Relaxed surfaces of Nd3CuO6 (P2/m)

Miller indices refer to the conventional cell with roughly a = 3.9 Å, b = 5.5 Å, c = 6.7 Å, beta = 103.9°. A slab's termination, or an adsorbate's site, needn't be the most stable one. Unless it was free, the lattice is the bulk crystal's, which may come from another functional.

A (110) slab with H added as an adsorbate (3 Cu, 1 H, 9 Nd and 18 O atoms, net moment 1 μB), relaxed in r2SCAN with the first 10 atoms held:
31
Lattice="0.9297 6.6736 0 -6.7685 0 0 0 0 24.1025" pbc="T T F"
O -4.619 3.51 6.758
O -1.366 5.519 6.94
O -5.676 1.149 7.394
Nd -0.068 3.646 7.398
Cu -4.063 2.056 7.7
Nd -3.586 5.467 7.712
O -2.359 2.814 7.938
Nd -1.19 0.495 8.031
O -5.873 5.291 8.519
O -3.468 0.739 8.885
O -0.043 2.843 9.714
O -3.531 4.89 9.951
O -1.102 0.617 10.429
Nd -2.317 2.996 10.46
Cu -6.265 1.466 10.828
Nd -5.779 4.743 10.84
Nd -2.537 6.627 11.087
O -4.633 2.331 11.211
O -1.286 4.768 11.552
O -5.752 0.081 11.946
O -2.095 2.353 12.807
O -5.772 4.16 13.179
O -3.415 0.018 13.492
Nd -4.351 2.459 13.678
Cu -1.724 0.867 13.817
Nd -1.279 4.51 13.841
Nd -4.675 5.922 14.277
O -3.36 4.142 14.761
O -0.103 6.244 14.861
O -5.506 1.383 15.362
H -6.27 1.519 15.925

A (110) slab with H added as an adsorbate (3 Cu, 1 H, 9 Nd and 18 O atoms, net moment 1 μB), relaxed in r2SCAN with the first 10 atoms held:
31
Lattice="0.9297 6.6736 0 -6.7685 0 0 0 0 24.1025" pbc="T T F"
O -4.619 3.51 6.758
O -1.366 5.519 6.94
O -5.676 1.149 7.394
Nd -0.068 3.646 7.398
Cu -4.063 2.056 7.7
Nd -3.586 5.467 7.712
O -2.359 2.814 7.938
Nd -1.19 0.495 8.031
O -5.873 5.291 8.519
O -3.468 0.739 8.885
O -0.13 2.834 9.718
O -3.523 4.93 9.937
O -1.038 0.485 10.431
Nd -2.414 3.003 10.436
Cu -6.265 1.474 10.814
Nd -5.812 4.819 10.814
O -4.742 2.447 11.141
Nd -2.441 6.628 11.126
O -1.405 4.686 11.696
O -5.594 0.137 11.961
O -2.463 1.966 12.635
O -5.815 4.316 13.061
Nd -4.612 2.478 13.589
Nd -1.233 3.91 13.901
Cu -1.78 0.849 14.062
O -0.068 1.759 14.249
Nd -5.004 6.012 14.268
O -3.467 4.202 14.542
O -3.734 0.471 14.655
O -0.429 5.884 14.926
H -2.407 6.482 15.244

A (110) slab with H added as an adsorbate (3 Cu, 1 H, 9 Nd and 18 O atoms, net moment 1 μB), relaxed in r2SCAN with the first 10 atoms held:
31
Lattice="0.9297 6.6736 0 -6.7685 0 0 0 0 24.1025" pbc="T T F"
O -4.619 3.51 6.758
O -1.366 5.519 6.94
O -5.676 1.149 7.394
Nd -0.068 3.646 7.398
Cu -4.063 2.056 7.7
Nd -3.586 5.467 7.712
O -2.359 2.814 7.938
Nd -1.19 0.495 8.031
O -5.873 5.291 8.519
O -3.468 0.739 8.885
O -0.117 2.82 9.697
O -3.51 4.919 9.955
O -1.066 0.493 10.42
Nd -2.408 2.977 10.391
Cu -6.283 1.447 10.792
Nd -5.809 4.801 10.798
O -4.738 2.405 11.168
Nd -2.441 6.587 11.217
O -1.339 4.643 11.667
O -5.67 0.084 11.904
O -2.323 2.109 12.636
O -5.765 4.316 13.122
Nd -4.596 2.377 13.538
O -3.498 0.068 13.725
Nd -1.24 3.87 13.833
Cu -1.716 0.787 13.939
Nd -4.694 5.889 14.228
O -0.028 1.688 14.288
O -3.439 3.996 14.67
O -0.23 5.854 15.14
H -0.599 6.14 15.979

A (110) slab with H added as an adsorbate (3 Cu, 1 H, 9 Nd and 18 O atoms, net moment 1 μB), relaxed in r2SCAN with the first 10 atoms held:
31
Lattice="0.9297 6.6736 0 -6.7685 0 0 0 0 24.1025" pbc="T T F"
O -4.619 3.51 6.758
O -1.366 5.519 6.94
O -5.676 1.149 7.394
Nd -0.068 3.646 7.398
Cu -4.063 2.056 7.7
Nd -3.586 5.467 7.712
O -2.359 2.814 7.938
Nd -1.19 0.495 8.031
O -5.873 5.291 8.519
O -3.468 0.739 8.885
O -0.121 2.896 9.66
O -3.495 4.89 9.953
O -1.138 0.446 10.426
Nd -2.368 2.931 10.377
Cu -6.274 1.429 10.777
Nd -5.797 4.775 10.763
O -4.618 2.399 11.171
Nd -2.44 6.534 11.15
O -1.328 4.597 11.714
O -5.617 0.051 12.049
O -2.33 2.124 12.854
O -5.703 4.205 13.157
Nd -4.653 2.223 13.403
O -2.487 6.65 13.742
Nd -1.164 4.011 13.857
Cu -1.746 0.765 13.989
Nd -4.848 5.934 14.215
O -0.098 1.651 14.275
O -0.246 5.969 14.926
O -3.512 3.908 14.981
H -3.45 3.718 15.921

A (110) slab (3 Cu, 9 Nd and 18 O atoms), relaxed in r2SCAN with the first 10 atoms held:
30
Lattice="0.9297 6.6736 0 -6.7685 0 0 0 0 24.1025" pbc="T T F"
O -4.619 3.51 6.758
O -1.366 5.519 6.94
O -5.676 1.149 7.394
Nd -0.068 3.646 7.398
Cu -4.063 2.056 7.7
Nd -3.586 5.467 7.712
O -2.359 2.814 7.938
Nd -1.19 0.495 8.031
O -5.873 5.291 8.519
O -3.468 0.739 8.885
O -0.103 2.823 9.704
O -3.512 4.903 9.948
O -1.074 0.525 10.428
Nd -2.389 2.975 10.423
Cu -6.275 1.448 10.8
Nd -5.811 4.785 10.8
O -4.707 2.371 11.173
Nd -2.464 6.594 11.178
O -1.342 4.665 11.651
O -5.679 0.072 11.895
O -2.314 2.155 12.716
O -5.75 4.276 13.079
Nd -4.592 2.401 13.572
O -3.424 0.08 13.662
Cu -1.72 0.839 13.901
Nd -1.267 4.103 13.888
O -0.107 1.745 14.207
Nd -4.784 5.921 14.199
O -3.489 4.051 14.661
O -0.231 6.058 14.84
